Relaxed structures from a DFT study of C on Si's site next to Sn on Si's site in SiO2 (P3221)

They can include metastable forms, forms that only their symmetry keeps from distorting, and reference structures, such as a clean host or a free molecule. Many lattices were held, and may come from another functional. Learned potentials proposed many of the starting structures, and made any amorphous part.

A supercell with the defect (1 C, 48 O, 22 Si and 1 Sn atoms, charge +1, net moment 1 μB), relaxed in r2SCAN:
72
Lattice="0 -8.5203 -5.416 0 8.5203 -5.416 9.8384 0 -5.416" pbc="T T T"
O 8.076 0.617 -13.788
O 8.776 3.125 -13.253
O 6.304 -1.236 -13.224
Si 9.676 -4.251 -12.689
Si 7.193 -0.046 -12.593
Si 9.743 4.281 -12.644
O 8.759 -3.103 -12.024
O 6.227 1.082 -11.968
O 8.835 5.443 -11.993
O 5.669 3.596 -11.466
O 8.182 -0.605 -11.448
O 3.231 -0.474 -11.379
Si 8.726 -2 -10.841
Si 6.17 2.211 -10.808
Si 8.762 6.576 -10.841
Si 3.72 -1.88 -10.744
C 6.155 -5.819 -10.166
O 5.243 -1.792 -10.203
O 2.627 2.374 -10.164
O 7.64 2.444 -10.187
O 7.423 -5.894 -10.015
O 7.713 -2.531 -9.689
O 5.134 1.724 -9.664
O 7.783 6.082 -9.663
O 5.381 -6.637 -9.527
O 2.795 -2.396 -9.527
Si 3.642 1.785 -9.057
Si 8.711 2.01 -9.06
Si 8.598 -6.519 -8.965
Si 6.256 -2.292 -9.044
Si 1.285 -2.243 -8.987
Si 6.312 6.227 -9.036
O 0.726 -3.673 -8.493
O 3.153 0.354 -8.49
O 5.921 4.746 -8.496
O 5.76 -3.673 -8.365
O 8.255 0.593 -8.419
O 3.799 -5.325 -7.892
O 6.338 -1.182 -7.87
O 8.73 3.1 -7.866
O 1.271 -1.247 -7.709
O 3.585 2.744 -7.75
Si 7.297 -0.034 -7.293
Si 4.783 -4.237 -7.204
Si 2.277 -0.093 -7.195
Sn 4.704 4.146 -7.145
O 6.312 1.221 -6.834
O 1.328 -7.347 -6.693
O 3.875 -3.072 -6.586
O 1.385 1.121 -6.612
O 3.601 5.57 -6.535
O 0.81 -4.839 -6.12
O 8.178 -0.577 -6.063
O 0.871 3.652 -6.099
O 3.265 -0.602 -6.014
Si 1.208 -6.267 -5.496
Si 1.353 2.255 -5.465
O 5.712 3.633 -5.485
Si 3.815 -1.989 -5.392
O 0.345 -1.755 -4.777
O 5.279 -1.767 -4.752
O 2.852 2.455 -4.844
O 0.377 6.857 -4.782
O 0.051 -6.736 -4.456
O 0.342 1.819 -4.283
O 2.823 -2.532 -4.237
Si 1.355 -2.263 -3.62
Si 3.76 2.046 -3.585
O 0.811 -3.651 -3.006
O 3.341 0.64 -2.948
O 1.459 -1.143 -2.459
Si 2.34 0.032 -1.803

A supercell with the defect (1 C, 48 O, 22 Si and 1 Sn atoms, charge +1, net moment 1 μB), relaxed in HSE06:
72
Lattice="0 -8.5203 -5.416 0 8.5203 -5.416 9.8384 0 -5.416" pbc="T T T"
O 8.08 0.632 -13.781
O 8.783 3.137 -13.272
O 6.317 -1.227 -13.232
Si 9.68 -4.255 -12.688
Si 7.205 -0.045 -12.595
Si 9.75 4.28 -12.647
O 8.764 -3.117 -12.012
O 6.24 1.071 -11.957
O 8.845 5.43 -11.983
O 8.194 -0.617 -11.463
O 5.679 3.582 -11.481
O 3.236 -0.483 -11.388
Si 8.724 -2.007 -10.842
Si 6.169 2.204 -10.809
Si 8.758 6.566 -10.841
Si 3.713 -1.883 -10.742
C 6.145 -5.824 -10.17
O 5.231 -1.795 -10.197
O 7.628 2.44 -10.171
O 2.608 2.379 -10.142
O 7.408 -5.902 -10.015
O 7.701 -2.526 -9.7
O 5.119 1.726 -9.68
O 7.765 6.077 -9.678
O 5.369 -6.626 -9.527
O 2.782 -2.387 -9.531
Si 3.639 1.79 -9.055
Si 8.71 2.007 -9.059
Si 8.592 -6.511 -8.972
Si 6.252 -2.285 -9.046
Si 1.278 -2.238 -8.982
Si 6.307 6.234 -9.035
O 0.727 -3.664 -8.482
O 3.157 0.362 -8.485
O 5.912 4.766 -8.479
O 5.762 -3.661 -8.361
O 8.273 0.592 -8.414
O 3.803 -5.313 -7.896
O 6.341 -1.168 -7.885
O 8.737 3.102 -7.872
O 3.612 2.747 -7.751
O 1.275 -1.239 -7.711
Si 7.315 -0.041 -7.301
Si 4.792 -4.237 -7.204
Si 2.284 -0.093 -7.195
Sn 4.703 4.155 -7.144
O 6.311 1.195 -6.814
O 1.34 -7.352 -6.681
O 3.891 -3.081 -6.572
O 1.4 1.115 -6.602
O 3.601 5.557 -6.519
O 0.813 -4.85 -6.128
O 8.189 -0.594 -6.078
O 0.877 3.639 -6.113
O 3.273 -0.612 -6.026
Si 1.204 -6.271 -5.493
Si 1.352 2.251 -5.464
O 5.711 3.613 -5.503
Si 3.813 -1.992 -5.391
O 0.333 -1.759 -4.769
O 2.841 2.458 -4.832
O 0.36 6.855 -4.767
O 5.266 -1.761 -4.737
O 0.034 -6.736 -4.471
O 0.332 1.823 -4.295
O 2.812 -2.53 -4.248
Si 1.353 -2.256 -3.622
Si 3.755 2.056 -3.581
O 0.818 -3.637 -2.996
O 3.345 0.654 -2.939
O 1.469 -1.131 -2.471
Si 2.347 0.034 -1.804

A supercell with the defect (1 C, 48 O, 22 Si and 1 Sn atoms, charge +1, net moment 1 μB), relaxed in PBEsol:
72
Lattice="0 -8.5203 -5.416 0 8.5203 -5.416 9.8384 0 -5.416" pbc="T T T"
O 8.071 0.595 -13.801
O 6.287 -1.251 -13.2
O 8.75 3.118 -13.241
Si 9.684 -4.244 -12.69
Si 7.184 -0.046 -12.587
Si 9.723 4.283 -12.642
O 8.758 -3.08 -12.044
O 6.21 1.098 -11.977
O 8.81 5.465 -12.014
O 8.18 -0.581 -11.424
O 3.25 -0.455 -11.371
O 5.655 3.62 -11.439
Si 8.735 -1.991 -10.839
Si 3.738 -1.878 -10.752
Si 6.172 2.224 -10.803
Si 8.758 6.588 -10.839
C 6.166 -5.817 -10.192
O 5.27 -1.786 -10.213
O 2.655 2.386 -10.175
O 7.659 2.475 -10.206
O 7.438 -5.891 -10.034
O 7.739 -2.547 -9.674
O 5.387 -6.648 -9.561
O 5.162 1.721 -9.63
O 7.798 6.075 -9.642
O 2.815 -2.408 -9.528
Si 8.704 2.017 -9.055
Si 8.598 -6.528 -8.968
Si 6.27 -2.307 -9.039
Si 1.294 -2.248 -8.996
Si 3.65 1.78 -9.047
Si 6.312 6.218 -9.028
O 0.736 -3.692 -8.515
O 3.152 0.336 -8.499
O 5.928 4.718 -8.509
O 5.768 -3.706 -8.382
O 8.188 0.6 -8.428
O 3.795 -5.347 -7.884
O 6.331 -1.221 -7.835
O 8.725 3.099 -7.847
O 1.262 -1.261 -7.7
O 3.56 2.734 -7.724
Si 7.245 -0.021 -7.261
Si 4.778 -4.239 -7.209
Si 2.27 -0.095 -7.192
Sn 4.702 4.138 -7.151
O 6.291 1.25 -6.837
O 1.332 -7.334 -6.711
O 3.861 -3.056 -6.614
O 1.359 1.126 -6.628
O 3.604 5.583 -6.564
O 0.818 -4.816 -6.103
O 0.841 3.664 -6.071
O 3.257 -0.585 -5.992
O 8.164 -0.544 -6.034
Si 1.221 -6.261 -5.496
Si 1.339 2.252 -5.462
O 5.727 3.663 -5.487
Si 3.817 -1.988 -5.394
O 2.85 2.466 -4.857
O 5.293 -1.762 -4.761
O 0.366 -1.739 -4.784
O 0.392 6.869 -4.8
O 0.072 -6.749 -4.444
O 0.343 1.784 -4.264
O 2.84 -2.557 -4.226
Si 1.362 -2.273 -3.616
Si 3.766 2.036 -3.602
O 0.808 -3.672 -3.014
O 3.353 0.613 -2.975
O 1.453 -1.156 -2.441
Si 2.35 0.031 -1.808

A supercell with the defect (1 C, 48 O, 22 Si and 1 Sn atoms, charge +1, net moment 1 μB), relaxed in RPBE:
72
Lattice="0 -8.5203 -5.416 0 8.5203 -5.416 9.8384 0 -5.416" pbc="T T T"
O 8.101 0.565 -13.802
O 6.265 -1.246 -13.2
O 8.742 3.104 -13.224
Si 9.659 -4.248 -12.68
Si 7.181 -0.046 -12.589
Si 9.718 4.284 -12.636
O 8.716 -3.089 -12.039
O 6.209 1.12 -12.003
O 8.791 5.475 -12.03
O 8.163 -0.576 -11.405
O 3.244 -0.45 -11.368
O 5.651 3.64 -11.415
O 5.767 -4.851 -10.901
Si 8.722 -1.994 -10.828
Si 6.185 2.232 -10.806
Si 8.762 6.601 -10.848
Si 3.73 -1.879 -10.745
C 6.196 -5.824 -10.194
O 5.272 -1.781 -10.217
O 2.698 2.415 -10.211
O 7.684 2.486 -10.222
O 7.478 -5.915 -10.054
O 5.411 -6.66 -9.56
O 7.743 -2.551 -9.642
O 5.189 1.7 -9.624
O 7.811 6.085 -9.639
O 2.819 -2.427 -9.511
Si 3.663 1.783 -9.062
Si 8.71 2.003 -9.054
Si 8.628 -6.547 -8.958
Si 1.287 -2.254 -8.995
Si 6.259 -2.307 -9.026
Si 6.313 6.229 -9.042
O 0.715 -3.699 -8.512
O 3.139 0.341 -8.518
O 8.192 0.571 -8.452
O 5.933 4.718 -8.536
O 5.754 -3.71 -8.371
O 3.782 -5.366 -7.867
O 6.301 -1.22 -7.813
O 8.704 3.076 -7.826
O 1.239 -1.255 -7.702
O 3.554 2.738 -7.736
Si 7.244 -0.021 -7.271
Si 4.759 -4.241 -7.194
Si 2.254 -0.082 -7.202
Sn 4.708 4.145 -7.156
O 6.26 1.244 -6.85
O 1.327 -7.318 -6.723
O 3.824 -3.059 -6.61
O 1.336 1.141 -6.638
O 3.579 5.581 -6.56
O 0.806 -4.799 -6.084
O 3.253 -0.564 -5.999
O 8.169 -0.518 -6.03
O 0.838 3.686 -6.047
Si 1.24 -6.248 -5.495
Si 1.343 2.261 -5.456
Si 3.812 -1.973 -5.397
O 2.869 2.472 -4.867
O 0.369 -1.744 -4.797
O 5.304 -1.737 -4.788
O 0.407 6.873 -4.818
O 0.126 -6.762 -4.407
O 2.853 -2.544 -4.206
O 0.366 1.778 -4.242
Si 1.358 -2.276 -3.614
Si 3.775 2.026 -3.603
O 0.812 -3.689 -3.019
O 3.357 0.59 -2.991
O 1.421 -1.153 -2.433
Si 2.34 0.031 -1.812
